Relaxed structures from a DFT study of these cases:
- butylphosphonic acid adsorbed on wurtzite CoO(0001) with 5.7 bridging OH per nm² (a model of cobalt's native oxide)
- the reaction OH* + BuPO3H2 → O2P(OH)Bu* + H2O (BuPO3H2 = butylphosphonic acid) on wurtzite CoO(0001) with 5.7 bridging OH per nm² (a model of cobalt's native oxide)
- the reaction BuPO3H2 → O2P(OH)Bu* + H* (by O-H scission; BuPO3H2 = butylphosphonic acid) on wurtzite CoO(0001) with 5.7 bridging OH per nm² (a model of cobalt's native oxide)

They can include metastable forms and reference structures, such as a clean host or a free molecule. Learned potentials proposed many of the starting structures, and made any amorphous part.

A slab (C4Co48H27O59P), relaxed in r2SCAN+rVV10 with the first 40 atoms held:
139
Lattice="12.7368 0 0 -6.3684 11.0304 0 0 0 32.5" pbc="T T F"
H 1.754 0.906 6.001
H 8.122 0.905 6.001
H 0.161 3.662 6
H 6.529 3.664 6.001
H -1.429 6.42 6.001
H 4.937 6.42 6.001
H -3.023 9.176 6.001
H 3.343 9.178 6.001
O 1.616 0.842 6.953
O 7.983 0.842 6.953
O 4.662 0.851 7.036
O 11.029 0.853 7.035
O 0.023 3.598 6.952
O 3.07 3.609 7.035
O 6.391 3.6 6.953
O 9.437 3.61 7.036
O -1.568 6.356 6.953
O 1.477 6.366 7.036
O 4.799 6.357 6.953
O 7.845 6.368 7.035
O -3.161 9.113 6.953
O -0.115 9.124 7.035
O 3.206 9.114 6.953
O 6.253 9.126 7.036
Co -0.131 1.685 7.573
Co 6.238 1.686 7.574
Co -1.722 4.443 7.574
Co 4.645 4.444 7.574
Co -3.314 7.199 7.574
Co 3.053 7.201 7.574
Co -4.906 9.958 7.574
Co 1.46 9.959 7.574
Co 3.228 1.888 7.74
Co 9.595 1.89 7.74
Co 1.635 4.645 7.739
Co 8.002 4.647 7.74
Co 0.044 7.403 7.741
Co 6.411 7.405 7.74
Co -1.55 10.16 7.74
Co 4.818 10.162 7.739
O 6.333 1.774 9.514
O -0.059 1.896 9.507
O 4.746 4.526 9.517
O -1.664 4.649 9.519
O 3.168 7.309 9.521
O -3.266 7.417 9.516
O 1.589 10.033 9.517
O -4.862 10.183 9.514
O 3.229 1.781 9.708
O 9.494 1.935 9.682
O 1.658 4.548 9.708
O 7.934 4.681 9.699
O 0.06 7.292 9.702
O 6.348 7.419 9.696
O -1.531 10.057 9.706
O 4.759 10.186 9.691
Co 7.933 0.854 10.124
Co 6.353 3.621 10.136
Co 4.76 6.373 10.139
Co -1.67 6.497 10.141
Co -3.27 9.266 10.143
Co 1.51 0.982 10.207
Co -0.064 3.731 10.154
Co 3.189 9.141 10.181
Co 11.108 1.027 10.314
Co 4.816 0.868 10.391
Co 3.235 3.614 10.407
Co 9.525 3.778 10.378
Co 1.655 6.386 10.389
Co 7.94 6.527 10.388
Co 0.06 9.131 10.374
Co 6.348 9.274 10.367
O 8.007 0.642 12.027
O 6.452 3.413 12.039
O 4.836 6.169 12.041
O 1.435 1.084 12.125
O -0.141 3.82 12.071
O -1.753 6.617 12.06
O 3.336 9.003 12.104
O -3.36 9.399 12.059
O 11.005 1.174 12.25
O 6.297 9.294 12.343
O 4.887 0.765 12.396
O 3.311 3.496 12.409
O 9.477 3.879 12.375
O 1.755 6.32 12.389
O 7.911 6.594 12.386
O 0.155 9.027 12.375
Co 6.555 1.665 12.845
Co 9.328 1.958 12.766
Co 4.971 4.419 12.85
Co -1.616 4.827 12.827
Co -3.227 7.61 12.84
Co -1.572 9.885 12.803
Co 1.808 9.934 12.843
Co 3.156 1.591 12.907
Co 1.6 4.412 12.851
Co 7.759 4.688 12.868
Co 0.008 7.134 12.866
Co 3.42 7.229 12.886
Co 6.188 7.411 12.86
Co -4.878 10.311 12.902
Co 4.65 10.306 12.877
Co -0.076 2.079 12.975
O 12.419 0.321 14.236
O 7.963 1.933 14.244
O -0.618 5.84 14.23
O -2.223 8.652 14.226
O 0.999 3.221 14.314
O 6.343 4.729 14.258
O 4.821 7.434 14.292
O 2.63 0.199 14.38
O 3.068 10.445 14.381
H -3.009 10.645 14.643
H 9.076 0.277 14.656
H 7.849 2.688 14.833
H -0.008 5.324 14.77
H 6.188 5.498 14.819
H -1.64 8.17 14.823
H 1.668 2.807 14.87
H 4.82 8.118 14.971
H 10.786 2.41 15.067
H 9.443 4.538 15.18
H 4.017 10.164 15.4
H -4.676 10.822 15.574
P 12.342 0.051 15.73
O 4.867 10.035 16.047
C 10.753 2.304 16.162
O -5.402 10.523 16.238
C 9.418 4.455 16.273
H 9.855 1.716 16.386
H 0.143 2.201 16.5
H -1.195 4.258 16.539
C -0.735 1.561 16.632
H 8.486 3.954 16.552
H 9.381 5.469 16.675
C -2.102 3.693 16.777
H 11.94 1.304 17.693
H 10.598 3.606 17.869

A slab (C4Co48H27O59P), relaxed in r2SCAN+rVV10 with the first 40 atoms held:
139
Lattice="12.7368 0 0 -6.3684 11.0304 0 0 0 32.5" pbc="T T F"
H 1.754 0.906 6.001
H 8.122 0.905 6.001
H 0.161 3.662 6
H 6.529 3.664 6.001
H -1.429 6.42 6.001
H 4.937 6.42 6.001
H -3.023 9.176 6.001
H 3.343 9.178 6.001
O 1.616 0.842 6.953
O 7.983 0.842 6.953
O 4.662 0.851 7.036
O 11.029 0.853 7.035
O 0.023 3.598 6.952
O 3.07 3.609 7.035
O 6.391 3.6 6.953
O 9.437 3.61 7.036
O -1.568 6.356 6.953
O 1.477 6.366 7.036
O 4.799 6.357 6.953
O 7.845 6.368 7.035
O -3.161 9.113 6.953
O -0.115 9.124 7.035
O 3.206 9.114 6.953
O 6.253 9.126 7.036
Co -0.131 1.685 7.573
Co 6.238 1.686 7.574
Co -1.722 4.443 7.574
Co 4.645 4.444 7.574
Co -3.314 7.199 7.574
Co 3.053 7.201 7.574
Co -4.906 9.958 7.574
Co 1.46 9.959 7.574
Co 3.228 1.888 7.74
Co 9.595 1.89 7.74
Co 1.635 4.645 7.739
Co 8.002 4.647 7.74
Co 0.044 7.403 7.741
Co 6.411 7.405 7.74
Co -1.55 10.16 7.74
Co 4.818 10.162 7.739
O 6.37 1.756 9.53
O -0.058 1.928 9.498
O 4.729 4.535 9.515
O -1.661 4.658 9.507
O 3.142 7.294 9.516
O -3.268 7.396 9.521
O 1.563 10.113 9.541
O -4.866 10.172 9.517
O 3.24 1.788 9.7
O 9.532 1.898 9.699
O 1.63 4.551 9.705
O 7.881 4.694 9.677
O 0.056 7.319 9.71
O 6.339 7.428 9.698
O -1.546 10.038 9.696
O 4.752 10.139 9.682
Co 6.325 3.612 10.126
Co 4.747 6.385 10.131
Co 3.143 9.14 10.139
Co -3.274 9.244 10.142
Co 1.51 0.987 10.153
Co -0.086 3.751 10.204
Co -1.661 6.492 10.16
Co 7.955 0.891 10.267
Co 11.159 0.974 10.286
Co 9.497 3.785 10.289
Co 4.825 0.85 10.357
Co 3.21 3.628 10.388
Co 1.633 6.382 10.408
Co 7.924 6.529 10.394
Co 0.055 9.156 10.396
Co 6.348 9.27 10.393
O 6.4 3.419 12.033
O 4.837 6.187 12.035
O 3.201 8.935 12.04
O 1.416 1.11 12.064
O -0.184 3.831 12.115
O -1.739 6.571 12.075
O -3.36 9.349 12.06
O 8.131 0.868 12.244
O 11.173 0.939 12.245
O 9.382 3.94 12.231
O 4.885 0.734 12.345
O 3.265 3.522 12.389
O 1.695 6.264 12.406
O 7.871 6.611 12.395
O 0.165 9.1 12.398
O 6.32 9.329 12.388
Co 9.628 2.042 12.695
Co 3.176 1.613 12.827
Co 4.92 4.432 12.816
Co 7.714 4.698 12.805
Co -3.22 7.565 12.837
Co -4.824 10.353 12.848
Co 6.494 1.684 12.86
Co -0.087 2.034 12.928
Co 1.532 4.359 12.913
Co -0.01 7.18 12.868
Co 3.352 7.189 12.851
Co 6.157 7.435 12.879
Co -1.604 9.878 12.863
Co 1.822 10.036 12.903
Co 4.592 10.132 12.873
Co -1.68 4.823 12.979
O 10.81 2.955 14.139
O 2.544 0.362 14.233
O -2.219 8.586 14.228
O 6.296 4.696 14.264
O -0.616 5.955 14.307
O 4.727 7.493 14.256
O 3.22 10.237 14.279
O 1.017 3.003 14.36
H 1.75 2.47 14.7
O 6.867 2.135 14.808
H 6.168 5.455 14.845
H -1.619 8.085 14.794
H 4.581 8.246 14.841
H -3.243 10.916 14.836
H 6.697 3.106 14.882
H 0.025 5.528 14.886
H 3.187 10.993 14.893
H 9.148 5.037 15.01
H 7.761 1.949 15.195
H 7.899 7.225 15.177
H -0.097 2.308 15.639
P 10.538 2.569 15.614
O 9.374 1.638 15.769
O -0.854 1.916 16.142
C 9.124 4.922 16.106
H 8.195 4.389 16.335
C 7.906 7.137 16.27
H -1.494 4.669 16.435
H -2.71 6.827 16.47
C 10.322 4.088 16.551
H 6.96 6.682 16.579
C -3.639 6.311 16.731
H 7.934 8.15 16.675
H 10.241 3.815 17.607
H 9.089 6.218 17.823

A slab (C4Co48H27O59P), relaxed in r2SCAN+rVV10 with the first 40 atoms held:
139
Lattice="12.7368 0 0 -6.3684 11.0304 0 0 0 32.5" pbc="T T F"
H 1.754 0.906 6.001
H 8.122 0.905 6.001
H 0.161 3.662 6
H 6.529 3.664 6.001
H -1.429 6.42 6.001
H 4.937 6.42 6.001
H -3.023 9.176 6.001
H 3.343 9.178 6.001
O 1.616 0.842 6.953
O 7.983 0.842 6.953
O 4.662 0.851 7.036
O 11.029 0.853 7.035
O 0.023 3.598 6.952
O 3.07 3.609 7.035
O 6.391 3.6 6.953
O 9.437 3.61 7.036
O -1.568 6.356 6.953
O 1.477 6.366 7.036
O 4.799 6.357 6.953
O 7.845 6.368 7.035
O -3.161 9.113 6.953
O -0.115 9.124 7.035
O 3.206 9.114 6.953
O 6.253 9.126 7.036
Co -0.131 1.685 7.573
Co 6.238 1.686 7.574
Co -1.722 4.443 7.574
Co 4.645 4.444 7.574
Co -3.314 7.199 7.574
Co 3.053 7.201 7.574
Co -4.906 9.958 7.574
Co 1.46 9.959 7.574
Co 3.228 1.888 7.74
Co 9.595 1.89 7.74
Co 1.635 4.645 7.739
Co 8.002 4.647 7.74
Co 0.044 7.403 7.741
Co 6.411 7.405 7.74
Co -1.55 10.16 7.74
Co 4.818 10.162 7.739
O 6.336 1.783 9.509
O -0.082 1.89 9.534
O 4.765 4.522 9.515
O -1.636 4.629 9.533
O 3.176 7.308 9.51
O -3.267 7.434 9.518
O 1.572 10.049 9.512
O -4.872 10.187 9.513
O 3.214 1.785 9.708
O 9.507 1.929 9.687
O 1.649 4.552 9.715
O 7.975 4.668 9.704
O 0.034 7.303 9.692
O 6.356 7.393 9.688
O -1.576 10.056 9.703
O 4.748 10.17 9.676
Co 7.936 0.866 10.133
Co 6.379 3.626 10.129
Co 4.761 6.371 10.137
Co -1.684 6.487 10.137
Co 1.504 0.972 10.205
Co -0.055 3.719 10.215
Co 3.172 9.148 10.17
Co -3.304 9.269 10.203
Co 11.086 0.982 10.342
Co 1.644 6.413 10.349
Co 0.034 9.151 10.349
Co 6.335 9.256 10.342
Co 4.815 0.871 10.367
Co 3.243 3.623 10.379
Co 9.557 3.759 10.412
Co 7.954 6.517 10.386
O 7.996 0.665 12.031
O 6.497 3.429 12.033
O 4.825 6.157 12.041
O 1.445 1.109 12.146
O -1.789 6.593 12.053
O 3.283 8.973 12.067
O -3.435 9.46 12.121
O -0.023 3.838 12.173
O 10.969 1.002 12.294
O 1.707 6.404 12.34
O 0.104 9.072 12.337
O 6.286 9.253 12.286
O 4.909 0.785 12.358
O 3.341 3.527 12.391
O 9.555 3.818 12.413
O 7.924 6.575 12.382
Co -0.171 1.993 12.734
Co 5.023 4.424 12.846
Co 1.709 4.525 12.793
Co -0.04 7.198 12.838
Co 6.192 7.389 12.836
Co -3.241 7.64 12.83
Co -1.613 9.92 12.806
Co 1.77 9.952 12.837
Co 3.192 1.626 12.852
Co 6.558 1.686 12.86
Co 9.34 1.886 12.865
Co 7.833 4.664 12.867
Co -1.574 4.837 12.882
Co 3.394 7.233 12.854
Co 4.635 10.13 13.041
Co -4.984 10.341 13.022
O -0.648 5.961 14.248
O -2.226 8.659 14.217
O 7.936 1.982 14.277
O 6.397 4.737 14.255
O 4.79 7.461 14.258
O 3.045 10.259 14.301
O 2.769 0.365 14.365
O 6.207 10.784 14.456
O -0.322 2.262 14.737
H -2.925 10.776 14.679
H 9.2 0 14.84
H 7.8 2.76 14.831
O 1.511 4.086 14.814
H 6.258 5.504 14.822
H -1.631 8.147 14.778
H 0.818 3.359 14.912
H -0.006 5.572 14.851
H 4.719 8.18 14.894
H 2.292 3.792 15.294
H 1.979 0.686 15.511
P -0.13 0.912 15.46
O 1.229 0.917 16.223
H 10.394 1.088 16.235
H 4.637 9.674 16.357
C 11.323 0.732 16.694
C 4.793 10.336 17.213
H 11.556 1.431 17.504
H 3.22 8.103 17.734
H 5.717 10.013 17.703
H 2.709 10.552 17.667
C 3.614 10.187 18.165
C 3.41 8.742 18.599
H 3.765 10.827 19.041
H 4.297 8.356 19.107
H 2.565 8.642 19.281

A slab (C4Co48H27O59P), relaxed in r2SCAN+rVV10 with the first 40 atoms held:
139
Lattice="12.7368 0 0 -6.3684 11.0304 0 0 0 32.5" pbc="T T F"
H 1.754 0.906 6.001
H 8.122 0.905 6.001
H 0.161 3.662 6
H 6.529 3.664 6.001
H -1.429 6.42 6.001
H 4.937 6.42 6.001
H -3.023 9.176 6.001
H 3.343 9.178 6.001
O 1.616 0.842 6.953
O 7.983 0.842 6.953
O 4.662 0.851 7.036
O 11.029 0.853 7.035
O 0.023 3.598 6.952
O 3.07 3.609 7.035
O 6.391 3.6 6.953
O 9.437 3.61 7.036
O -1.568 6.356 6.953
O 1.477 6.366 7.036
O 4.799 6.357 6.953
O 7.845 6.368 7.035
O -3.161 9.113 6.953
O -0.115 9.124 7.035
O 3.206 9.114 6.953
O 6.253 9.126 7.036
Co -0.131 1.685 7.573
Co 6.238 1.686 7.574
Co -1.722 4.443 7.574
Co 4.645 4.444 7.574
Co -3.314 7.199 7.574
Co 3.053 7.201 7.574
Co -4.906 9.958 7.574
Co 1.46 9.959 7.574
Co 3.228 1.888 7.74
Co 9.595 1.89 7.74
Co 1.635 4.645 7.739
Co 8.002 4.647 7.74
Co 0.044 7.403 7.741
Co 6.411 7.405 7.74
Co -1.55 10.16 7.74
Co 4.818 10.162 7.739
O 6.353 1.78 9.512
O -0.068 1.896 9.517
O 4.766 4.531 9.516
O -1.671 4.653 9.516
O 3.155 7.303 9.512
O -3.273 7.396 9.514
O 1.573 10.068 9.516
O -4.866 10.183 9.513
O 3.247 1.784 9.699
O 9.546 1.916 9.706
O 1.646 4.552 9.699
O 7.941 4.672 9.707
O 0.058 7.3 9.702
O 6.369 7.438 9.699
O -1.531 10.052 9.695
O 4.76 10.194 9.699
Co 4.767 6.393 10.097
Co -1.666 6.499 10.144
Co 3.169 9.148 10.138
Co -3.265 9.252 10.106
Co 7.949 0.881 10.161
Co 1.526 0.991 10.165
Co 6.364 3.61 10.163
Co -0.072 3.741 10.151
Co 4.839 0.866 10.378
Co 11.138 1.01 10.39
Co 3.232 3.624 10.375
Co 9.534 3.767 10.389
Co 1.646 6.386 10.395
Co 7.939 6.516 10.407
Co 0.063 9.14 10.378
Co 6.345 9.285 10.383
O 4.858 6.237 12.001
O 3.255 8.956 12.041
O -3.363 9.343 12.018
O 8.017 0.713 12.065
O 1.488 1.107 12.092
O 6.444 3.408 12.074
O -0.162 3.83 12.068
O -1.757 6.615 12.06
O 4.929 0.73 12.352
O 11.124 1.076 12.389
O 3.283 3.529 12.361
O 9.486 3.849 12.389
O 1.722 6.295 12.39
O 7.882 6.568 12.413
O 0.15 9.034 12.376
O 6.295 9.355 12.383
Co 4.938 4.471 12.715
Co -1.63 4.832 12.848
Co -3.243 7.579 12.843
Co -1.586 9.869 12.782
Co 1.791 9.986 12.849
Co -4.829 10.339 12.809
Co 3.246 1.613 12.903
Co 9.412 1.928 12.851
Co -0.001 2.068 12.887
Co 1.585 4.4 12.888
Co 7.754 4.648 12.877
Co -0.004 7.144 12.884
Co 3.378 7.212 12.853
Co 6.183 7.447 12.875
Co 4.584 10.196 12.878
Co 6.556 1.659 13.009
O -0.654 5.859 14.236
O -2.292 8.675 14.224
O 2.635 0.163 14.276
O 8.098 1.978 14.312
O 0.965 3.137 14.267
O 6.264 4.732 14.278
O 4.759 7.497 14.255
O 3.16 10.287 14.26
H -3.179 10.451 14.577
O 5.175 2.498 14.661
H 5.634 3.43 14.7
H 9.392 0.036 14.812
H -0.088 5.379 14.85
H 6.097 5.458 14.892
H -1.718 8.233 14.859
H 4.628 8.227 14.871
H 8.056 2.685 14.966
H 1.52 2.79 14.975
H -1.019 10.769 15.24
H 0.454 8.881 15.333
H 3.021 1.063 15.557
H 6.808 0.562 15.772
C 5.78 0.318 16.067
P 4.954 1.914 16.161
O 3.398 1.672 16.264
C 0.446 8.444 16.339
H 1.288 7.751 16.391
H -0.468 7.853 16.454
O 5.478 2.823 17.183
H 1.499 10.043 17.315
C 0.542 9.519 17.414
C -0.584 10.552 17.374
H -1.554 10.062 17.513
H 5.908 0.215 18.209
H 0.552 9.043 18.399

A slab (C4Co48H27O59P), relaxed in r2SCAN+rVV10 with the first 40 atoms held:
139
Lattice="12.7368 0 0 -6.3684 11.0304 0 0 0 32.5" pbc="T T F"
H 1.754 0.906 6.001
H 8.122 0.905 6.001
H 0.161 3.662 6
H 6.529 3.664 6.001
H -1.429 6.42 6.001
H 4.937 6.42 6.001
H -3.023 9.176 6.001
H 3.343 9.178 6.001
O 1.616 0.842 6.953
O 7.983 0.842 6.953
O 4.662 0.851 7.036
O 11.029 0.853 7.035
O 0.023 3.598 6.952
O 3.07 3.609 7.035
O 6.391 3.6 6.953
O 9.437 3.61 7.036
O -1.568 6.356 6.953
O 1.477 6.366 7.036
O 4.799 6.357 6.953
O 7.845 6.368 7.035
O -3.161 9.113 6.953
O -0.115 9.124 7.035
O 3.206 9.114 6.953
O 6.253 9.126 7.036
Co -0.131 1.685 7.573
Co 6.238 1.686 7.574
Co -1.722 4.443 7.574
Co 4.645 4.444 7.574
Co -3.314 7.199 7.574
Co 3.053 7.201 7.574
Co -4.906 9.958 7.574
Co 1.46 9.959 7.574
Co 3.228 1.888 7.74
Co 9.595 1.89 7.74
Co 1.635 4.645 7.739
Co 8.002 4.647 7.74
Co 0.044 7.403 7.741
Co 6.411 7.405 7.74
Co -1.55 10.16 7.74
Co 4.818 10.162 7.739
O 6.362 1.797 9.508
O -0.065 1.897 9.516
O 4.763 4.521 9.519
O -1.682 4.66 9.513
O 3.175 7.299 9.515
O -3.287 7.395 9.519
O 1.572 10.067 9.519
O -4.866 10.186 9.518
O 3.23 1.793 9.69
O 9.546 1.922 9.706
O 1.651 4.55 9.697
O 7.929 4.666 9.709
O 0.06 7.292 9.699
O 6.357 7.429 9.707
O -1.547 10.005 9.681
O 4.754 10.196 9.699
Co -0.076 3.749 10.13
Co 4.767 6.366 10.134
Co -1.673 6.504 10.139
Co 3.168 9.144 10.144
Co -3.282 9.242 10.138
Co 7.95 0.884 10.158
Co 1.523 0.993 10.184
Co 6.352 3.617 10.199
Co 4.828 0.842 10.289
Co 11.139 1.016 10.385
Co 3.234 3.625 10.396
Co 9.526 3.773 10.391
Co 1.655 6.385 10.384
Co 7.932 6.506 10.413
Co 0.061 9.13 10.374
Co 6.342 9.284 10.371
O -0.178 3.857 12.04
O 4.878 6.161 12.04
O 8.037 0.716 12.063
O 1.502 1.127 12.112
O 6.439 3.416 12.113
O -1.758 6.645 12.054
O 3.272 8.945 12.05
O -3.394 9.348 12.057
O 4.939 0.645 12.219
O 11.132 1.098 12.382
O 3.275 3.53 12.373
O 9.476 3.876 12.391
O 1.737 6.308 12.378
O 7.879 6.556 12.423
O 0.163 9.03 12.373
O 6.293 9.368 12.375
Co 9.415 1.952 12.84
Co -1.64 4.859 12.836
Co 3.412 7.19 12.843
Co 6.183 7.454 12.814
Co -1.586 9.843 12.782
Co 1.8 9.987 12.835
Co -4.846 10.366 12.843
Co 3.303 1.568 12.893
Co 0.003 2.106 12.877
Co 1.585 4.41 12.85
Co 4.937 4.402 12.875
Co 7.727 4.637 12.916
Co 0.009 7.145 12.866
Co -3.251 7.58 12.857
Co 4.59 10.219 12.858
Co 6.527 1.617 12.973
O -0.658 5.883 14.234
O -2.268 8.666 14.246
O 3.173 10.319 14.242
O 4.936 2.129 14.297
O 8.078 2.056 14.274
O 0.885 3.239 14.266
O 4.805 7.475 14.26
O 2.564 0.211 14.361
O 6.231 4.843 14.431
H 6.047 5.757 14.705
H -3.232 10.527 14.688
H 9.409 0.075 14.786
H -0.074 5.352 14.789
H -1.68 8.175 14.831
H 8.032 2.794 14.891
H 4.687 8.225 14.853
H 1.478 2.941 14.965
H 2.729 1.367 15.466
H 6.917 0.154 15.607
H 5.668 4.106 15.577
P 4.635 2.226 15.776
O 3.071 2.181 15.989
O 5.205 3.544 16.347
H 2.311 9.491 16.454
H -1.795 11.025 16.473
C 6.681 0.425 16.642
C 5.218 0.838 16.75
H 7.332 1.27 16.887
H -0.046 9.447 17.314
C 2.07 9.821 17.467
C 0.622 10.28 17.563
H 2.754 10.636 17.719
H 4.96 1.087 17.786
H 2.272 8.996 18.151
H 0.385 10.561 18.595

A slab (C4Co48H27O59P), relaxed in r2SCAN+rVV10 with the first 40 atoms held:
139
Lattice="12.7368 0 0 -6.3684 11.0304 0 0 0 32.5" pbc="T T F"
H 1.754 0.906 6.001
H 8.122 0.905 6.001
H 0.161 3.662 6
H 6.529 3.664 6.001
H -1.429 6.42 6.001
H 4.937 6.42 6.001
H -3.023 9.176 6.001
H 3.343 9.178 6.001
O 1.616 0.842 6.953
O 7.983 0.842 6.953
O 4.662 0.851 7.036
O 11.029 0.853 7.035
O 0.023 3.598 6.952
O 3.07 3.609 7.035
O 6.391 3.6 6.953
O 9.437 3.61 7.036
O -1.568 6.356 6.953
O 1.477 6.366 7.036
O 4.799 6.357 6.953
O 7.845 6.368 7.035
O -3.161 9.113 6.953
O -0.115 9.124 7.035
O 3.206 9.114 6.953
O 6.253 9.126 7.036
Co -0.131 1.685 7.573
Co 6.238 1.686 7.574
Co -1.722 4.443 7.574
Co 4.645 4.444 7.574
Co -3.314 7.199 7.574
Co 3.053 7.201 7.574
Co -4.906 9.958 7.574
Co 1.46 9.959 7.574
Co 3.228 1.888 7.74
Co 9.595 1.89 7.74
Co 1.635 4.645 7.739
Co 8.002 4.647 7.74
Co 0.044 7.403 7.741
Co 6.411 7.405 7.74
Co -1.55 10.16 7.74
Co 4.818 10.162 7.739
O 6.34 1.782 9.508
O -0.081 1.926 9.505
O -1.688 4.633 9.539
O 4.739 4.553 9.508
O 3.166 7.295 9.52
O -3.227 7.384 9.532
O 1.579 10.073 9.515
O -4.857 10.195 9.518
O 3.2 1.789 9.703
O 9.521 1.891 9.67
O 1.622 4.551 9.708
O 7.929 4.674 9.689
O 0.047 7.305 9.718
O 6.386 7.418 9.705
O -1.562 10.06 9.691
O 4.763 10.143 9.688
Co 6.342 3.632 10.12
Co 4.78 6.394 10.13
Co 3.16 9.138 10.15
Co -3.277 9.241 10.136
Co 7.943 0.89 10.176
Co 1.475 0.999 10.205
Co -0.09 3.737 10.206
Co -1.655 6.461 10.217
Co 4.808 0.88 10.346
Co 11.12 0.993 10.315
Co 0.046 9.168 10.342
Co 3.222 3.635 10.366
Co 9.492 3.715 10.382
Co 1.646 6.386 10.382
Co 7.97 6.504 10.409
Co 6.367 9.27 10.377
O 6.377 3.44 12.017
O 4.88 6.214 12.039
O 8.019 0.735 12.068
O 1.347 1.189 12.123
O -0.144 3.882 12.148
O 3.234 8.972 12.076
O -3.388 9.336 12.053
O 11.092 1.001 12.242
O -1.63 6.563 12.177
O 4.866 0.791 12.331
O 9.367 3.682 12.324
O 0.092 9.135 12.34
O 3.311 3.55 12.357
O 1.759 6.305 12.397
O 7.968 6.549 12.409
O 6.349 9.318 12.379
Co -1.795 4.711 12.735
Co 3.163 1.653 12.808
Co 6.512 1.705 12.846
Co 0.098 7.257 12.794
Co -1.646 9.949 12.837
Co 1.752 10.019 12.794
Co 4.645 10.182 12.786
Co -4.824 10.399 12.831
Co 1.602 4.4 12.851
Co 4.955 4.463 12.856
Co 7.755 4.606 12.864
Co 3.43 7.224 12.861
Co 6.258 7.407 12.855
Co -3.169 7.578 12.88
Co -0.205 2.079 13.009
Co 9.415 1.738 13.214
O 3.168 10.688 14.1
O 2.554 0.388 14.22
O -2.246 8.705 14.247
O 7.717 2.077 14.332
O 6.335 4.757 14.271
O 4.832 7.509 14.263
O 1.181 3.143 14.368
O 11.004 2.483 14.478
H 1.859 2.526 14.682
O -1.943 4.992 14.74
H 7.47 2.892 14.789
H 6.209 5.54 14.818
O -0.099 6.8 14.812
H -3.218 10.91 14.781
H -0.809 6.088 14.902
H -1.604 8.318 14.851
H 4.781 8.253 14.871
H 3.135 10.742 15.058
H 0.677 6.465 15.274
H 0.396 3.456 15.499
P -1.72 3.652 15.472
O -0.354 3.689 16.221
H 9.359 1.394 16.28
H 8.812 3.831 16.264
C 9.737 3.449 16.708
C 9.551 2.004 17.166
H 9.986 4.11 17.543
H 10.476 1.635 17.623
H 1.528 10.833 17.583
H 7.485 2.261 17.672
C 8.385 1.838 18.131
C 8.14 0.377 18.481
H 2.658 10.957 18.935
H 8.573 2.417 19.042
H 7.312 0.262 19.181

A slab (Co48H16O56), relaxed in r2SCAN+rVV10 with the first 40 atoms held:
120
Lattice="12.7368 0 0 -6.3684 11.0304 0 0 0 32.5" pbc="T T F"
H 1.754 0.906 6.001
H 8.122 0.905 6.001
H 0.161 3.662 6
H 6.529 3.664 6.001
H -1.429 6.42 6.001
H 4.937 6.42 6.001
H -3.023 9.176 6.001
H 3.343 9.178 6.001
O 1.616 0.842 6.953
O 7.983 0.842 6.953
O 4.662 0.851 7.036
O 11.029 0.853 7.035
O 0.023 3.598 6.952
O 3.07 3.609 7.035
O 6.391 3.6 6.953
O 9.437 3.61 7.036
O -1.568 6.356 6.953
O 1.477 6.366 7.036
O 4.799 6.357 6.953
O 7.845 6.368 7.035
O -3.161 9.113 6.953
O -0.115 9.124 7.035
O 3.206 9.114 6.953
O 6.253 9.126 7.036
Co -0.131 1.685 7.573
Co 6.238 1.686 7.574
Co -1.722 4.443 7.574
Co 4.645 4.444 7.574
Co -3.314 7.199 7.574
Co 3.053 7.201 7.574
Co -4.906 9.958 7.574
Co 1.46 9.959 7.574
Co 3.228 1.888 7.74
Co 9.595 1.89 7.74
Co 1.635 4.645 7.739
Co 8.002 4.647 7.74
Co 0.044 7.403 7.741
Co 6.411 7.405 7.74
Co -1.55 10.16 7.74
Co 4.818 10.162 7.739
O 6.352 1.779 9.513
O -0.083 1.902 9.512
O 4.76 4.536 9.513
O -1.675 4.66 9.513
O 3.168 7.294 9.514
O -3.267 7.417 9.513
O 1.575 10.051 9.513
O -4.859 10.174 9.513
O 3.247 1.793 9.703
O 9.543 1.922 9.702
O 1.656 4.55 9.702
O 7.951 4.68 9.702
O 0.063 7.308 9.704
O 6.359 7.438 9.702
O -1.528 10.066 9.703
O 4.766 10.195 9.701
Co 7.955 0.868 10.133
Co 1.519 0.991 10.134
Co 6.363 3.626 10.133
Co -0.073 3.749 10.134
Co 4.771 6.383 10.133
Co -1.666 6.507 10.136
Co 3.179 9.141 10.133
Co -3.257 9.264 10.135
Co 4.834 0.873 10.392
Co 11.128 1.012 10.393
Co 3.242 3.63 10.392
Co 9.536 3.77 10.393
Co 1.65 6.388 10.392
Co 7.944 6.528 10.394
Co 0.058 9.146 10.393
Co 6.352 9.285 10.393
O 8.048 0.664 12.035
O 1.432 1.097 12.049
O 6.457 3.423 12.035
O -0.159 3.855 12.049
O 4.864 6.18 12.035
O 3.272 8.938 12.035
O -1.753 6.612 12.052
O -3.344 9.37 12.05
O 4.907 0.781 12.39
O 11.088 1.075 12.391
O 3.316 3.538 12.389
O 9.495 3.832 12.392
O 1.723 6.295 12.39
O 7.904 6.591 12.392
O 0.131 9.052 12.391
O 6.312 9.348 12.392
Co 6.576 1.677 12.849
Co -0.04 2.078 12.845
Co 4.985 4.435 12.849
Co -1.631 4.834 12.844
Co 3.393 7.192 12.849
Co -3.224 7.595 12.847
Co 1.8 9.949 12.849
Co -4.816 10.352 12.845
Co 3.177 1.64 12.87
Co 9.371 1.914 12.867
Co 1.586 4.397 12.869
Co 7.78 4.672 12.867
Co -0.007 7.153 12.871
Co 6.188 7.43 12.867
Co -1.598 9.912 12.87
Co 4.595 10.187 12.867
O 2.537 0.354 14.236
O 0.948 3.107 14.235
O -0.646 5.864 14.236
O -2.239 8.627 14.237
O 7.951 1.982 14.257
O 6.359 4.741 14.257
O 4.767 7.499 14.257
O 3.175 10.257 14.256
H 1.524 2.616 14.83
H 7.811 2.739 14.837
H -0.07 5.374 14.832
H 6.219 5.498 14.837
H -1.663 8.139 14.836
H 4.626 8.256 14.837
H -3.255 10.894 14.832
H 3.034 11.013 14.837
